Relaxed structures from a DFT study of P on Ge's site at the 90° Shockley partial in Ge (Fd-3m)

They can include metastable forms and reference structures, such as a clean host or a free molecule. Learned potentials proposed many of the starting structures, and made any amorphous part.

The defect in the dipole's cell (Ge575P), relaxed in r2SCAN:
576
Lattice="19.6782 -19.7375 0.0104 21.9969 19.7375 -0.0297 0 0 16.0607" pbc="T T T"
Ge 20.506 -16.856 0.023
Ge 22.788 -16.023 0.019
Ge 15.743 -13.553 0.015
Ge 22.691 -13.565 0.011
Ge 18.059 -12.732 0.015
Ge 24.97 -12.703 0.006
Ge 11.009 -10.303 0.018
Ge 18.02 -10.264 0.01
Ge 24.933 -10.263 0
Ge 20.34 -9.448 0.005
Ge 20.366 -6.984 0.005
Ge 8.611 -6.151 0.013
Ge 15.727 -6.156 0.002
Ge 22.687 -6.164 -0.002
Ge 29.538 -6.245 -0.001
Ge 29.536 -3.825 0.008
Ge 8.526 -3.673 0.003
Ge 15.829 -3.686 0.002
Ge 22.792 -3.7 -0.004
Ge 36.282 -3.737 0.029
Ge 3.827 -2.884 0.028
Ge 18.2 -2.875 -0.001
Ge 18.518 -0.421 0.006
Ge 38.263 -0.421 0.018
Ge 1.133 0.414 0.044
Ge 35.927 0.409 0.014
Ge 7.676 2.916 -0.002
Ge 21.158 2.872 -0.002
Ge 35.54 2.865 0.007
Ge 14.361 3.023 0.016
Ge 30.665 3.513 0.048
Ge 23.51 3.693 -0.004
Ge 37.846 3.718 -0.005
Ge 16.662 3.772 0.001
Ge 30.673 6.033 0.022
Ge 16.721 6.211 0.004
Ge 23.617 6.157 -0.003
Ge 33.009 6.929 -0.002
Ge 19.027 7.014 -0.003
Ge 25.961 6.96 -0.002
Ge 25.986 9.432 -0.002
Ge 19.043 9.465 0.002
Ge 28.321 10.242 0.01
Ge 14.449 10.274 0.013
Ge 21.35 10.284 -0.005
Ge 14.411 12.711 0.04
Ge 21.309 12.744 -0.002
Ge 28.291 12.725 -0.001
Ge 16.693 13.552 0.01
Ge 23.618 13.56 -0.005
Ge 23.517 16.023 -0.003
Ge 18.872 16.852 0.008
Ge 31.789 -2.924 0.105
Ge 3.497 -0.417 0.09
Ge 7.951 0.447 0.078
P 31.386 -0.588 0.276
Ge 13.924 0.645 0.275
Ge 11.605 0.651 1.308
Ge 11.045 3.004 1.843
Ge 12.194 -6.086 1.946
Ge 12.23 -3.58 1.878
Ge 24.325 0.396 1.935
Ge 8.718 7.07 1.937
Ge 17.051 -16.842 2.034
Ge 19.346 -16.014 2.032
Ge 19.234 -13.555 2.023
Ge 26.125 -13.526 1.999
Ge 14.548 -12.748 2.026
Ge 21.535 -12.737 2.017
Ge 14.521 -10.266 2.014
Ge 21.492 -10.28 2.011
Ge 28.374 -10.244 1.977
Ge 23.792 -9.453 2.009
Ge 30.691 -9.488 1.997
Ge 9.84 -9.445 2.028
Ge 16.853 -9.442 2.022
Ge 30.669 -7.069 1.999
Ge 16.878 -6.968 2.023
Ge 23.809 -7.005 2.006
Ge 9.842 -6.934 2.016
Ge 19.219 -6.16 2.016
Ge 26.111 -6.197 1.995
Ge 26.19 -3.755 1.991
Ge 5.031 -3.696 2.041
Ge 19.324 -3.693 2.019
Ge 21.67 -2.871 2.005
Ge 28.475 -2.939 2.004
Ge 35.151 -2.9 2.041
Ge 7.353 -2.831 2.048
Ge 14.673 -2.815 1.988
Ge 29.072 -0.559 1.976
Ge 34.808 -0.451 2.028
Ge 21.957 -0.414 1.991
Ge 17.488 0.427 2.037
Ge 39.379 0.43 2.01
Ge 31.961 2.724 2.046
Ge 24.67 2.849 1.989
Ge 4.267 2.885 2.02
Ge 17.721 2.886 2.013
Ge 27.072 3.626 1.978
Ge 34.289 3.644 2.014
Ge 20.044 3.707 2.007
Ge 6.513 3.767 1.983
Ge 13.274 3.902 1.996
Ge 27.137 6.107 1.991
Ge 34.221 6.124 2.006
Ge 20.148 6.168 2.005
Ge 13.299 6.308 2.007
Ge 29.505 6.889 2.029
Ge 15.607 7.049 2.01
Ge 22.471 6.991 2.002
Ge 29.516 9.401 2.013
Ge 15.603 9.48 2.018
Ge 22.5 9.456 2.005
Ge 17.898 10.293 2.008
Ge 24.824 10.272 2.002
Ge 17.854 12.741 2.011
Ge 24.794 12.741 2.005
Ge 20.146 13.564 2.007
Ge 27.116 13.57 2.006
Ge 20.041 16.018 2.007
Ge 22.327 16.848 2.003
Ge 22.022 19.314 2.011
Ge 32.94 -6.207 2.052
Ge 32.899 -3.765 2.103
Ge 15.175 -0.383 2.085
Ge 4.671 0.431 2.097
Ge 7.084 -0.359 2.203
Ge 32.405 0.259 2.256
Ge 11.739 -0.357 3.61
Ge 27.689 0.323 3.818
Ge 11.126 -2.766 3.913
Ge 9.891 3.855 3.864
Ge 9.874 6.28 3.921
Ge 20.515 -16.85 4.042
Ge 22.796 -16.013 4.038
Ge 15.752 -13.555 4.033
Ge 22.69 -13.56 4.026
Ge 18.066 -12.733 4.032
Ge 24.977 -12.732 4.018
Ge 11.007 -10.309 4.033
Ge 18.027 -10.268 4.025
Ge 24.932 -10.288 4.013
Ge 20.345 -9.453 4.021
Ge 27.224 -9.471 3.994
Ge 13.335 -9.428 4.013
Ge 20.371 -6.99 4.019
Ge 27.219 -7.047 4.001
Ge 13.347 -6.924 3.99
Ge 29.528 -6.315 4.006
Ge 22.688 -6.165 4.013
Ge 8.68 -6.062 4.034
Ge 15.708 -6.128 4.028
Ge 29.528 -3.918 3.981
Ge 22.792 -3.707 4.011
Ge 36.303 -3.734 4.035
Ge 15.783 -3.646 4.036
Ge 8.667 -3.539 4.028
Ge 3.799 -2.892 4.039
Ge 18.176 -2.86 4.028
Ge 25.111 -2.887 3.993
Ge 3.476 -0.425 4.047
Ge 25.362 -0.433 3.967
Ge 38.294 -0.415 4.019
Ge 1.149 0.422 4.03
Ge 20.863 0.417 4.032
Ge 35.961 0.419 3.984
Ge 28.195 2.748 3.995
Ge 14.296 2.911 3.98
Ge 21.17 2.873 4.012
Ge 35.547 2.87 4.019
Ge 7.624 3.016 4.018
Ge 16.607 3.719 4.015
Ge 23.523 3.692 3.994
Ge 37.853 3.72 4.014
Ge 30.676 5.993 4.038
Ge 16.698 6.175 4.015
Ge 23.628 6.162 4.003
Ge 33.007 6.92 4.014
Ge 19.009 6.991 4.01
Ge 25.976 6.967 3.994
Ge 12.163 7.077 4.012
Ge 19.033 9.446 4.011
Ge 26.005 9.448 4.003
Ge 12.15 9.496 4.015
Ge 14.454 10.285 4.021
Ge 21.34 10.272 4.012
Ge 28.346 10.277 4.009
Ge 14.421 12.719 4.037
Ge 21.301 12.732 4.013
Ge 28.339 12.778 4.007
Ge 16.704 13.555 4.018
Ge 23.607 13.551 4.011
Ge 23.499 16.011 4.01
Ge 18.891 16.855 4.016
Ge 31.758 -3.013 4.134
Ge 18.493 -0.404 4.088
Ge 14.033 0.448 4.064
Ge 30.68 3.45 4.062
Ge 8.049 0.627 4.306
Ge 31.279 -0.624 4.422
Ge 10.359 0.639 5.347
Ge 28.942 -0.597 5.671
Ge 10.925 2.982 5.872
Ge 19.234 -13.558 6.044
Ge 26.123 -13.512 6.04
Ge 14.555 -12.739 6.036
Ge 21.537 -12.737 6.038
Ge 14.525 -10.261 6.02
Ge 21.494 -10.277 6.032
Ge 28.382 -10.257 5.997
Ge 9.837 -9.45 6.038
Ge 23.797 -9.452 6.02
Ge 30.683 -9.458 6.032
Ge 16.857 -9.444 6.029
Ge 16.884 -6.975 6.025
Ge 23.815 -7.001 6.02
Ge 30.672 -7.038 6.034
Ge 9.84 -6.944 6.038
Ge 19.224 -6.165 6.024
Ge 26.12 -6.191 6.007
Ge 12.187 -6.092 6.013
Ge 5.014 -3.718 6.036
Ge 19.333 -3.701 6.024
Ge 26.194 -3.749 6.002
Ge 12.215 -3.588 5.988
Ge 28.502 -2.983 5.969
Ge 21.678 -2.873 6.018
Ge 35.162 -2.901 6.033
Ge 7.315 -2.827 6.025
Ge 21.981 -0.42 6.029
Ge 34.928 -0.43 5.997
Ge 24.319 0.415 5.992
Ge 39.418 0.428 6.019
Ge 4.272 2.897 6.036
Ge 17.706 2.882 6.027
Ge 24.656 2.866 6.005
Ge 13.236 3.746 5.997
Ge 20.039 3.701 6.015
Ge 27.042 3.655 5.983
Ge 34.317 3.662 6.039
Ge 6.524 3.79 6.047
Ge 27.125 6.129 6.005
Ge 34.233 6.138 6.022
Ge 13.269 6.192 6.003
Ge 20.145 6.166 6.018
Ge 29.489 6.911 6.015
Ge 8.733 7.047 5.956
Ge 15.572 7.008 6.019
Ge 22.472 6.982 6.012
Ge 22.499 9.447 6.017
Ge 29.508 9.413 6.013
Ge 15.585 9.454 6.027
Ge 17.89 10.265 6.016
Ge 24.824 10.257 6.013
Ge 17.855 12.712 6.014
Ge 24.788 12.727 6.015
Ge 20.144 13.557 6.021
Ge 27.108 13.55 6.014
Ge 20.048 16.015 6.022
Ge 22.336 16.849 6.023
Ge 22.078 19.322 6.029
Ge 17.042 -16.85 6.058
Ge 19.341 -16.019 6.053
Ge 32.966 -6.241 6.069
Ge 32.933 -3.817 6.102
Ge 14.626 -2.813 6.069
Ge 6.803 -0.387 6.136
Ge 4.499 0.428 6.082
Ge 17.314 0.435 6.096
Ge 32.005 2.749 6.104
Ge 14.89 -0.344 6.204
Ge 32.597 0.32 6.309
Ge 10.226 -0.391 7.626
Ge 27.941 0.335 7.8
Ge 10.846 -2.805 7.92
Ge 25.513 -0.43 7.941
Ge 9.892 3.841 7.913
Ge 22.699 -13.557 8.045
Ge 18.055 -12.734 8.05
Ge 24.978 -12.692 8.039
Ge 11.006 -10.301 8.049
Ge 18.019 -10.266 8.043
Ge 24.946 -10.248 8.032
Ge 13.341 -9.455 8.028
Ge 20.34 -9.448 8.038
Ge 27.247 -9.43 8.003
Ge 13.372 -6.966 8.004
Ge 20.368 -6.984 8.037
Ge 27.261 -6.989 8.015
Ge 8.609 -6.15 8.043
Ge 15.724 -6.158 8.034
Ge 22.691 -6.161 8.028
Ge 29.566 -6.184 8.031
Ge 36.307 -3.782 8.018
Ge 8.524 -3.673 8.034
Ge 15.826 -3.687 8.034
Ge 22.8 -3.698 8.027
Ge 29.595 -3.738 8.026
Ge 18.197 -2.875 8.03
Ge 25.132 -2.875 8.007
Ge 18.518 -0.421 8.039
Ge 38.339 -0.428 8.025
Ge 20.853 0.421 8.015
Ge 36.031 0.383 7.993
Ge 28.214 2.798 7.971
Ge 35.529 2.823 8.049
Ge 7.676 2.915 8.03
Ge 21.161 2.875 8.026
Ge 14.361 3.022 8.046
Ge 30.631 3.564 8.031
Ge 23.514 3.695 8.015
Ge 37.831 3.71 8.04
Ge 16.661 3.778 8.031
Ge 30.657 6.066 8.027
Ge 16.719 6.219 8.031
Ge 23.618 6.159 8.023
Ge 9.866 6.263 7.965
Ge 32.999 6.931 8.021
Ge 12.165 7.039 8.006
Ge 19.027 7.016 8.027
Ge 25.965 6.956 8.018
Ge 25.987 9.428 8.025
Ge 12.156 9.459 8.01
Ge 19.042 9.467 8.03
Ge 28.324 10.233 8.028
Ge 14.453 10.265 8.041
Ge 21.35 10.281 8.026
Ge 21.309 12.74 8.03
Ge 28.292 12.719 8.024
Ge 16.71 13.52 8.019
Ge 23.618 13.557 8.027
Ge 23.518 16.019 8.031
Ge 18.886 16.84 8.027
Ge 20.516 -16.853 8.063
Ge 22.796 -16.017 8.055
Ge 15.737 -13.561 8.05
Ge 3.828 -2.886 8.062
Ge 3.509 -0.419 8.136
Ge 1.154 0.417 8.102
Ge 7.948 0.446 8.111
Ge 14.422 12.698 8.067
Ge 31.905 -2.982 8.154
Ge 13.923 0.645 8.305
Ge 32.463 -0.636 8.639
Ge 11.604 0.65 9.337
Ge 34.749 -0.622 9.798
Ge 12.228 -3.579 9.909
Ge 11.046 3.002 9.873
Ge 26.126 -13.527 10.03
Ge 21.537 -12.732 10.049
Ge 14.498 -10.299 10.044
Ge 21.499 -10.272 10.042
Ge 28.373 -10.248 10.007
Ge 30.686 -9.491 10.023
Ge 23.802 -9.438 10.04
Ge 30.67 -7.072 10.024
Ge 23.826 -6.985 10.036
Ge 9.84 -6.933 10.046
Ge 19.211 -6.168 10.045
Ge 26.135 -6.166 10.023
Ge 12.192 -6.085 9.977
Ge 19.32 -3.698 10.048
Ge 26.225 -3.711 10.022
Ge 35.201 -3.01 10.047
Ge 21.668 -2.872 10.031
Ge 28.537 -2.91 10.048
Ge 14.671 -2.814 10.019
Ge 21.964 -0.416 10.017
Ge 28.776 -0.445 9.953
Ge 24.339 0.403 9.96
Ge 17.724 2.89 10.042
Ge 24.664 2.856 10.017
Ge 34.17 3.528 10.037
Ge 27.061 3.631 10.008
Ge 20.049 3.711 10.038
Ge 6.516 3.767 10.016
Ge 13.275 3.9 10.026
Ge 34.159 6.05 10.027
Ge 27.134 6.113 10.021
Ge 20.149 6.172 10.037
Ge 13.301 6.304 10.037
Ge 15.607 7.049 10.042
Ge 22.474 6.99 10.033
Ge 8.718 7.068 9.967
Ge 29.51 9.408 10.041
Ge 22.5 9.454 10.037
Ge 17.899 10.291 10.04
Ge 24.827 10.266 10.034
Ge 17.852 12.736 10.044
Ge 24.793 12.736 10.038
Ge 20.144 13.56 10.039
Ge 27.117 13.562 10.036
Ge 20.038 16.012 10.037
Ge 22.323 16.845 10.036
Ge 17.046 -16.854 10.067
Ge 19.342 -16.016 10.066
Ge 19.234 -13.557 10.054
Ge 14.502 -12.796 10.054
Ge 16.835 -9.463 10.052
Ge 9.837 -9.444 10.057
Ge 16.868 -6.982 10.053
Ge 32.959 -6.281 10.114
Ge 5.031 -3.702 10.074
Ge 7.352 -2.833 10.081
Ge 15.175 -0.382 10.116
Ge 4.675 0.431 10.14
Ge 17.488 0.431 10.067
Ge 39.358 0.418 10.06
Ge 31.707 2.758 10.115
Ge 4.272 2.884 10.054
Ge 29.497 6.902 10.055
Ge 15.603 9.48 10.053
Ge 22.01 19.309 10.058
Ge 32.94 -3.863 10.156
Ge 7.086 -0.361 10.239
Ge 31.076 0.355 10.366
Ge 11.74 -0.357 11.64
Ge 11.126 -2.766 11.943
Ge 35.713 0.347 11.93
Ge 9.892 3.853 11.895
Ge 24.978 -12.73 12.047
Ge 24.934 -10.285 12.043
Ge 20.336 -9.461 12.049
Ge 27.226 -9.466 12.022
Ge 13.33 -9.432 12.042
Ge 20.367 -6.997 12.046
Ge 27.221 -7.038 12.031
Ge 13.345 -6.926 12.018
Ge 29.53 -6.306 12.027
Ge 22.685 -6.166 12.04
Ge 29.55 -3.901 12.036
Ge 22.789 -3.706 12.036
Ge 25.11 -2.885 12.025
Ge 25.347 -0.427 12.011
Ge 38.144 -0.433 12.008
Ge 27.669 0.357 11.971
Ge 35.48 2.823 12.024
Ge 14.297 2.912 12.011
Ge 21.173 2.874 12.043
Ge 7.627 3.014 12.049
Ge 16.609 3.72 12.045
Ge 23.528 3.69 12.034
Ge 37.805 3.682 12.029
Ge 16.699 6.176 12.047
Ge 23.63 6.16 12.037
Ge 9.874 6.276 11.95
Ge 32.995 6.918 12.043
Ge 19.009 6.995 12.044
Ge 25.98 6.96 12.036
Ge 12.162 7.071 12.04
Ge 26.006 9.443 12.038
Ge 12.149 9.489 12.041
Ge 19.03 9.452 12.049
Ge 21.339 10.273 12.045
Ge 28.346 10.273 12.046
Ge 21.297 12.733 12.048
Ge 28.339 12.774 12.041
Ge 23.604 13.549 12.043
Ge 23.493 16.009 12.043
Ge 18.882 16.853 12.046
Ge 20.516 -16.853 12.071
Ge 22.795 -16.014 12.068
Ge 15.724 -13.586 12.056
Ge 22.69 -13.561 12.056
Ge 18.044 -12.753 12.058
Ge 11.003 -10.31 12.06
Ge 18.016 -10.284 12.053
Ge 8.68 -6.064 12.065
Ge 15.706 -6.13 12.057
Ge 36.309 -3.758 12.087
Ge 15.781 -3.647 12.064
Ge 8.667 -3.541 12.059
Ge 3.796 -2.896 12.071
Ge 18.174 -2.86 12.056
Ge 3.466 -0.429 12.085
Ge 18.497 -0.404 12.114
Ge 1.133 0.418 12.073
Ge 14.033 0.449 12.094
Ge 20.87 0.417 12.061
Ge 28.163 2.791 12.057
Ge 30.646 6.059 12.101
Ge 14.456 10.265 12.071
Ge 14.425 12.692 12.105
Ge 16.701 13.537 12.062
Ge 31.777 -2.992 12.155
Ge 30.605 3.553 12.159
Ge 8.055 0.625 12.338
Ge 31.209 -0.64 12.647
Ge 10.363 0.639 13.378
Ge 28.92 -0.64 13.81
Ge 10.927 2.982 13.903
Ge 14.521 -10.268 14.047
Ge 28.379 -10.261 14.024
Ge 23.789 -9.459 14.049
Ge 23.804 -7.009 14.049
Ge 26.107 -6.202 14.037
Ge 12.187 -6.092 14.042
Ge 26.166 -3.763 14.038
Ge 19.331 -3.703 14.05
Ge 12.216 -3.589 14.017
Ge 28.47 -3.027 14.02
Ge 21.676 -2.874 14.046
Ge 39.303 0.409 14.028
Ge 13.237 3.747 14.027
Ge 20.041 3.7 14.047
Ge 34.222 6.131 14.048
Ge 13.269 6.193 14.034
Ge 20.146 6.165 14.049
Ge 8.732 7.045 13.984
Ge 22.473 6.981 14.045
Ge 22.499 9.446 14.049
Ge 24.824 10.257 14.046
Ge 24.788 12.727 14.046
Ge 27.108 13.55 14.046
Ge 22.006 19.317 14.045
Ge 17.022 -16.859 14.07
Ge 19.326 -16.03 14.072
Ge 19.224 -13.568 14.068
Ge 26.123 -13.514 14.069
Ge 14.547 -12.749 14.062
Ge 21.528 -12.745 14.064
Ge 21.487 -10.285 14.059
Ge 9.837 -9.451 14.071
Ge 30.682 -9.467 14.055
Ge 16.853 -9.449 14.057
Ge 16.882 -6.978 14.053
Ge 30.661 -7.049 14.058
Ge 9.841 -6.945 14.068
Ge 19.222 -6.167 14.052
Ge 32.944 -6.224 14.115
Ge 32.899 -3.788 14.148
Ge 5.014 -3.719 14.066
Ge 35.145 -2.918 14.083
Ge 7.316 -2.828 14.056
Ge 14.627 -2.812 14.098
Ge 34.846 -0.466 14.077
Ge 21.984 -0.42 14.06
Ge 4.504 0.427 14.108
Ge 17.316 0.434 14.124
Ge 24.324 0.408 14.051
Ge 31.98 2.754 14.145
Ge 4.273 2.896 14.064
Ge 17.707 2.88 14.056
Ge 24.653 2.861 14.053
Ge 27.039 3.649 14.067
Ge 34.298 3.653 14.058
Ge 6.524 3.788 14.076
Ge 27.125 6.125 14.057
Ge 29.482 6.928 14.09
Ge 15.574 7.001 14.056
Ge 15.587 9.444 14.071
Ge 29.505 9.424 14.064
Ge 17.886 10.272 14.059
Ge 17.847 12.723 14.067
Ge 20.137 13.564 14.056
Ge 20.037 16.024 14.06
Ge 22.326 16.85 14.054
Ge 6.806 -0.389 14.165
Ge 14.891 -0.344 14.233
Ge 32.536 0.32 14.434
Ge 10.229 -0.391 15.656
Ge 9.893 3.842 15.943
Ge 27.232 -9.451 16.031
Ge 13.373 -6.965 16.032
Ge 27.232 -7.019 16.046
Ge 25.117 -2.878 16.047
Ge 10.848 -2.805 15.95
Ge 25.526 -0.434 16.004
Ge 27.967 0.254 15.976
Ge 20.852 0.418 16.045
Ge 28.23 2.736 16.035
Ge 9.865 6.265 15.995
Ge 12.165 7.041 16.036
Ge 12.153 9.463 16.04
Ge 13.344 -9.453 16.057
